Relaxed structures from a DFT study of interstitial H in amorphous InGaZnO4 of low density (4.75 g/cm³)

They can include metastable forms and reference structures, such as a clean host or a free molecule. Learned potentials proposed many of the starting structures, and made any amorphous part.

A periodic cell (24 Ga, 1 H, 24 In, 96 O and 24 Zn atoms, charge -1), relaxed in r2SCAN:
169
Lattice="13.9776 0 0 0 13.9776 0 0 0 13.9776" pbc="T T T"
O 2.154 1.322 0.227
In 0.531 4.408 0.227
Zn 4.001 0.574 0.288
O 12.804 3.019 0.292
O 13.225 10.214 0.256
O 10.521 12.653 0.321
O 13.224 0.317 0.375
O 2.331 5.707 0.506
O 10.732 5.268 0.753
O 10.187 9.616 0.777
Ga 10.617 7.786 0.867
Ga 8.905 5.534 0.978
O 8.781 7.365 0.962
O 7.533 11.476 1.017
O 6.241 9.154 1.18
In 11.598 11.03 1.218
In 5.218 7.411 1.328
Zn 10.887 3.539 1.544
In 8.279 9.439 1.465
Ga 12.912 1.675 1.635
O 3.341 8.275 1.739
O 4.17 11.392 1.728
O 5.717 3.811 1.8
Ga 1.988 6.992 1.755
O 0.258 7.611 1.795
Ga 5.941 10.93 1.804
In 0.813 12.099 1.775
O 4.696 0.78 1.983
O 0.187 4.683 2.242
Zn 1.932 1.258 2.286
O 1.36 10.207 2.395
O 12.833 12.397 2.363
O 2.857 2.965 2.547
O 11.304 7.318 2.52
Ga 3.146 9.995 2.482
Ga 4.667 2.539 2.596
O 2.121 13.387 2.624
O 8.608 4.797 2.66
O 11.568 2.296 2.786
O 0.199 1.782 2.891
Zn 3.958 13.067 2.978
In 13.036 6.267 3.115
O 5.482 6.371 3.094
O 11.983 9.991 3.155
Ga 1.681 4.165 3.288
Zn 6.724 4.631 3.27
O 2.272 6.026 3.317
Zn 0.003 9.274 3.479
O 8.835 9.609 3.478
O 6.114 10.725 3.611
Ga 12.496 11.597 4.002
Ga 3.92 6.056 4.135
In 10.666 8.627 4.063
H 4.7 10.379 4.139
O 5.643 2.568 4.167
O 3.743 10.057 4.232
In 9.901 5.061 4.296
O 11.999 4.928 4.408
In 13.001 2.587 4.54
O 13.462 7.717 4.583
Ga 7.467 10.147 4.627
O 11.045 12.415 4.711
O 4.72 13.36 4.658
Zn 5.892 0.809 4.753
O 0.796 3.723 4.823
O 13.968 10.924 4.785
O 3.548 4.443 4.947
O 9.786 6.966 5.022
Zn 6.218 7.08 5.14
O 6.627 5.17 5.2
O 4.333 7.186 5.455
Zn 5.165 3.741 5.639
O 9.103 3.68 5.595
O 7.159 8.635 5.679
Zn 11.664 13.83 5.698
O 13.181 0.883 5.831
Zn 3.596 8.888 5.767
Zn 9.88 11.405 5.844
O 7.967 11.507 5.795
O 10.336 9.494 6.012
Zn 1.978 4.491 6.085
O 7.101 0.554 6.16
O 11.891 3.109 6.39
Zn 12.331 4.981 6.423
O 1.767 8.794 6.528
Zn 0.553 10.511 6.475
In 3.599 13.273 6.478
In 0.104 7.563 6.587
In 8.886 7.987 6.606
Zn 9.997 2.427 6.694
Ga 7.122 12.777 6.821
In 7.653 4.41 6.912
O 0.289 5.513 6.952
O 10.603 0.636 7.184
O 5.832 3.429 7.444
O 13.143 9.19 7.452
O 4.232 9.286 7.545
O 5.465 12.377 7.477
O 8.407 6.169 7.626
O 10.531 11.765 7.638
O 4.451 1.184 7.766
In 12.571 1.628 7.817
O 2.601 4.358 7.897
In 11.211 9.787 8.046
In 6.734 1.404 8.059
O 11.623 5.763 8.054
O 1.424 10.973 8.087
O 8.46 2.792 8.213
Zn 3.926 3.058 8.208
Ga 2.566 9.376 8.307
Zn 4.823 10.896 8.341
O 8.018 13.457 8.333
Ga 9.834 13.31 8.351
Ga 0.883 4.49 8.5
O 9.911 8.174 8.482
O 0.239 2.748 8.64
Ga 9.953 6.313 8.647
O 13.398 0.087 9.04
O 11.238 2.726 9.215
Zn 13.961 9.846 9.326
O 1.394 8.49 9.42
O 2.66 13.582 9.547
Ga 4.137 0.696 9.552
Ga 2.145 11.84 9.603
In 1.109 1.118 9.714
Ga 9.505 3.229 9.69
O 12.216 10.529 9.711
O 3.494 10.621 9.725
In 12.066 4.542 9.814
O 0.027 5.308 9.882
O 5.918 0.887 9.998
O 3.085 2.206 10.015
O 9.851 5.05 9.987
O 10.517 13.416 10.031
In 12.469 12.554 10.152
O 0.629 11.578 10.586
O 8.919 2.393 11.218
Zn 1.936 8.107 11.176
Zn 9.651 0.484 11.376
Zn 0.922 5.47 11.542
O 2.653 6.425 11.59
O 1.099 1.009 11.758
O 11.802 4.181 11.876
In 6.423 0.774 11.995
O 11.39 0.969 12.234
In 2.83 2.336 12.193
O 12.614 12.377 12.226
O 8.159 13.711 12.444
O 4.385 0.707 12.45
O 1.403 3.827 12.46
O 0.941 9.048 12.463
In 0.256 11.035 12.563
O 4.167 3.9 12.714
Ga 11.603 2.664 12.86
Ga 8.575 3.051 12.954
Ga 3.445 5.594 13.002
Zn 11.794 5.688 13.07
O 13.773 6.067 13.102
O 6.881 2.387 13.176
Ga 11.81 13.552 13.343
Ga 0.899 0.232 13.372
O 11.611 7.593 13.353
O 7.988 4.743 13.57
O 5.112 6.202 13.68
O 1.294 12.444 13.728
In 5.926 4.183 13.776
In 13.603 8.14 13.789
O 10.05 2.656 13.932
Zn 8.611 12.629 13.937

A periodic cell (24 Ga, 1 H, 24 In, 96 O and 24 Zn atoms, charge -1), relaxed in HSE06:
169
Lattice="13.9776 0 0 0 13.9776 0 0 0 13.9776" pbc="T T T"
O 2.157 1.302 0.229
In 0.514 4.437 0.219
O 13.188 10.187 0.213
Zn 3.986 0.539 0.292
O 12.799 3.034 0.283
O 10.532 12.633 0.315
O 13.218 0.339 0.378
O 2.318 5.713 0.485
O 10.729 5.268 0.756
O 10.179 9.617 0.789
Ga 10.62 7.792 0.861
Ga 8.911 5.539 0.979
O 8.789 7.367 0.961
O 7.516 11.454 0.99
O 6.239 9.133 1.155
In 11.607 11.012 1.209
In 5.2 7.41 1.306
In 8.269 9.434 1.443
Ga 12.919 1.705 1.629
Zn 10.86 3.53 1.556
Ga 1.98 6.985 1.742
O 3.332 8.27 1.727
O 4.165 11.372 1.716
O 5.74 3.779 1.793
O 0.252 7.591 1.755
Ga 5.931 10.904 1.781
In 0.831 12.114 1.804
O 4.7 0.774 1.977
O 0.189 4.703 2.234
Zn 1.948 1.263 2.289
O 12.845 12.367 2.347
O 1.353 10.217 2.397
O 11.313 7.348 2.516
Ga 3.135 9.984 2.474
Ga 4.68 2.525 2.6
O 2.873 2.967 2.562
O 2.135 13.392 2.637
O 8.635 4.8 2.666
O 11.594 2.308 2.8
O 0.209 1.783 2.881
Zn 3.976 13.06 2.979
In 13.033 6.286 3.112
O 5.476 6.356 3.053
Zn 6.735 4.648 3.247
O 11.966 9.996 3.164
Ga 1.68 4.169 3.272
O 2.292 6.014 3.291
Zn 0 9.297 3.504
O 8.801 9.624 3.454
O 6.098 10.697 3.585
In 10.61 8.651 4.028
Ga 12.484 11.602 3.995
Ga 3.934 6.056 4.112
H 4.687 10.354 4.118
O 5.633 2.545 4.175
O 3.734 10.04 4.221
In 9.889 5.094 4.321
O 11.97 5.002 4.418
In 13.049 2.533 4.554
O 13.557 7.698 4.568
Ga 7.449 10.164 4.621
O 11.043 12.425 4.701
O 4.733 13.334 4.661
Zn 5.892 0.789 4.774
O 0.803 3.723 4.81
O 13.947 10.94 4.8
O 3.564 4.467 4.957
O 9.729 7.006 4.988
O 6.649 5.178 5.189
Zn 6.227 7.085 5.159
O 4.345 7.207 5.41
Zn 5.185 3.75 5.624
O 9.146 3.735 5.659
O 7.167 8.654 5.682
Zn 11.628 13.832 5.723
O 13.184 0.844 5.838
Zn 3.597 8.89 5.784
Zn 9.87 11.41 5.83
O 7.957 11.532 5.769
O 10.336 9.5 5.993
Zn 1.989 4.492 6.076
O 7.088 0.553 6.194
O 11.951 3.092 6.368
Zn 12.339 4.978 6.415
O 1.769 8.801 6.548
Zn 0.557 10.512 6.484
In 3.573 13.177 6.45
In 0.125 7.566 6.578
In 8.888 8.011 6.602
Zn 10.043 2.477 6.762
Ga 7.125 12.775 6.845
In 7.651 4.432 6.925
O 0.289 5.523 6.957
O 10.619 0.648 7.214
O 5.842 3.462 7.441
O 13.14 9.171 7.445
O 5.487 12.333 7.494
O 8.398 6.197 7.622
O 4.228 9.269 7.571
O 10.522 11.764 7.625
O 4.475 1.221 7.796
In 12.602 1.613 7.812
O 2.589 4.348 7.897
O 11.598 5.756 8.048
In 11.219 9.798 8.027
In 6.719 1.419 8.068
O 1.419 10.965 8.11
O 8.432 2.81 8.235
Zn 3.938 3.08 8.238
Ga 2.567 9.377 8.326
O 8.033 13.46 8.34
Zn 4.854 10.862 8.382
Ga 9.842 13.305 8.363
Ga 0.871 4.465 8.487
O 9.916 8.193 8.464
O 0.269 2.709 8.619
Ga 9.941 6.333 8.642
O 13.396 0.091 9.072
O 11.213 2.768 9.147
Zn 13.967 9.847 9.325
O 1.405 8.492 9.441
Ga 4.136 0.697 9.549
Ga 2.15 11.838 9.617
O 2.66 13.581 9.57
In 1.115 1.105 9.734
Ga 9.489 3.251 9.695
O 12.221 10.547 9.682
O 3.497 10.621 9.744
In 12.034 4.557 9.807
O 0.009 5.25 9.877
O 5.919 0.875 10.007
O 3.084 2.196 10.04
O 9.831 5.074 9.983
O 10.523 13.403 10.041
In 12.471 12.551 10.167
O 0.641 11.566 10.609
O 8.949 2.409 11.226
Zn 1.967 8.121 11.196
Zn 9.644 0.477 11.382
Zn 0.924 5.445 11.527
O 2.648 6.413 11.584
O 1.101 1.012 11.771
O 11.768 4.172 11.86
In 6.413 0.77 11.997
In 2.832 2.328 12.205
O 12.64 12.396 12.23
O 11.369 0.969 12.264
O 8.139 13.709 12.445
O 4.393 0.699 12.461
O 1.421 3.826 12.487
O 0.957 9.05 12.483
In 0.264 11.031 12.578
O 4.17 3.887 12.718
Ga 11.584 2.669 12.867
Ga 8.568 3.063 12.951
Ga 3.436 5.575 12.991
O 6.875 2.403 13.135
Zn 11.773 5.683 13.061
O 13.754 6.06 13.072
O 11.606 7.591 13.348
Ga 0.889 0.23 13.38
Ga 11.816 13.551 13.353
O 7.977 4.742 13.587
O 5.098 6.187 13.68
In 5.919 4.177 13.778
In 13.596 8.129 13.765
O 1.272 12.444 13.754
O 10.033 2.666 13.939
Zn 8.615 12.616 13.931

A periodic cell (24 Ga, 24 In, 96 O and 24 Zn atoms), relaxed in r2SCAN:
168
Lattice="13.9776 0 0 0 13.9776 0 0 0 13.9776" pbc="T T T"
Zn 4.054 0.522 0.243
O 2.227 1.291 0.159
In 0.513 4.518 0.226
O 13.336 10.41 0.187
O 10.609 12.603 0.165
O 13.287 0.284 0.326
O 12.846 3.028 0.251
O 2.318 5.832 0.526
O 10.764 5.32 0.744
O 10.243 9.63 0.845
Ga 10.656 7.787 0.929
Ga 8.928 5.558 0.983
O 8.815 7.392 0.979
O 7.528 11.442 0.98
In 11.641 11.055 1.245
In 5.205 7.435 1.424
Zn 10.948 3.576 1.511
O 6.266 9.153 1.515
In 8.317 9.461 1.494
In 0.781 11.938 1.496
Ga 12.961 1.673 1.58
O 5.737 3.729 1.795
O 0.255 7.635 1.798
Ga 2.002 7.048 1.853
O 4.181 11.331 1.95
O 4.663 0.69 1.992
Ga 5.988 10.976 1.989
O 3.386 8.284 2.07
Zn 1.927 1.186 2.218
O 0.148 4.687 2.236
O 1.365 10.17 2.376
O 12.899 12.37 2.375
O 2.013 13.292 2.419
O 2.85 2.909 2.519
Ga 4.654 2.477 2.568
O 11.321 7.308 2.586
O 11.608 2.296 2.733
O 8.62 4.802 2.656
O 0.247 1.855 2.834
Ga 3.125 10.03 2.824
Zn 3.808 13.012 2.99
O 5.504 6.268 3.109
In 13.062 6.271 3.158
O 12.042 9.967 3.179
Ga 1.636 4.08 3.253
Zn 6.744 4.555 3.262
O 2.251 5.94 3.324
Zn 0.031 9.256 3.492
O 8.866 9.634 3.517
O 6.279 11.128 3.762
Ga 12.635 11.562 4.025
O 5.636 2.499 4.14
Ga 3.912 5.972 4.106
In 10.673 8.645 4.098
In 9.9 5.071 4.304
O 11.997 4.932 4.421
In 12.984 2.61 4.499
O 13.6 7.689 4.612
O 3.206 10.254 4.644
Zn 5.723 0.745 4.746
Ga 7.49 10.172 4.652
O 11.146 12.342 4.738
O 0.773 3.724 4.819
O 4.173 13.653 4.752
O 0 10.776 4.927
O 3.545 4.386 4.963
O 9.746 6.973 5.018
Zn 6.228 7.007 5.089
O 6.593 5.08 5.215
O 4.328 7.143 5.392
Zn 5.145 3.659 5.622
O 9.098 3.651 5.572
O 7.116 8.608 5.626
Zn 11.718 13.815 5.657
O 13.198 0.909 5.781
Zn 3.736 8.842 5.8
Zn 1.652 10.816 5.797
Zn 10.025 11.348 5.912
O 8.091 11.359 5.979
Zn 1.957 4.527 6.061
O 10.378 9.43 6.087
O 6.884 0.383 6.156
O 11.918 3.132 6.388
Zn 12.375 5.018 6.432
In 0.158 7.697 6.617
In 8.832 7.968 6.605
Zn 10.049 2.444 6.666
In 3.814 13.263 6.693
O 1.846 8.957 6.757
Ga 7.169 12.658 6.833
In 7.631 4.337 6.9
O 0.324 5.578 6.954
O 10.608 0.621 7.126
O 2.21 12.078 7.218
O 5.785 3.256 7.441
O 5.484 12.149 7.42
O 8.353 6.111 7.59
O 4.439 8.799 7.677
O 10.646 11.753 7.731
O 4.324 0.994 7.821
In 12.594 1.635 7.778
O 13.018 8.84 7.83
O 2.606 4.324 7.874
In 6.759 1.335 8.053
O 11.556 5.719 8.053
Zn 4.918 10.544 8.091
O 8.448 2.732 8.185
Zn 3.91 3.018 8.248
In 11.155 9.68 8.162
Ga 9.853 13.319 8.315
O 8.024 13.443 8.297
Ga 2.752 8.985 8.421
Ga 0.885 4.491 8.47
O 9.77 8.126 8.522
O 0.276 2.724 8.599
Ga 9.88 6.266 8.639
O 13.422 0.059 8.954
Ga 2.118 11.893 9.113
O 11.238 2.709 9.198
O 3.349 10.557 9.32
Zn 13.862 9.583 9.421
O 1.44 8.349 9.489
Ga 4.132 0.683 9.709
In 1.09 1.115 9.713
Ga 9.496 3.187 9.669
O 2.659 13.561 9.658
In 12.036 4.55 9.8
O 0.026 5.258 9.875
O 12.122 10.413 9.87
In 12.406 12.476 9.927
O 5.942 0.877 9.977
O 3.13 2.233 10.026
O 9.791 5.005 9.981
O 10.514 13.455 9.996
O 0.633 11.396 10.078
O 8.893 2.373 11.204
Zn 1.951 8.039 11.28
Zn 9.68 0.489 11.386
Zn 0.943 5.472 11.508
O 2.717 6.394 11.59
O 1.089 1.139 11.739
O 11.819 4.242 11.871
In 6.495 0.805 11.987
O 12.808 12.539 11.991
O 11.41 1.008 12.214
In 2.852 2.386 12.223
In 0.295 11.098 12.276
O 4.439 0.713 12.389
O 0.878 9.116 12.35
O 8.192 13.694 12.436
O 1.48 3.915 12.524
Ga 11.627 2.704 12.834
O 4.203 3.923 12.754
Ga 8.595 3.088 12.937
Ga 3.45 5.599 13.06
Zn 11.829 5.768 13.052
O 13.808 6.164 13.051
O 6.905 2.416 13.173
Ga 11.9 13.541 13.222
Ga 0.949 0.233 13.295
O 11.663 7.668 13.412
O 1.379 12.429 13.484
O 8.006 4.777 13.57
In 5.959 4.217 13.803
O 5.107 6.236 13.764
In 13.636 8.252 13.81
O 10.078 2.714 13.903
Zn 8.656 12.575 13.91
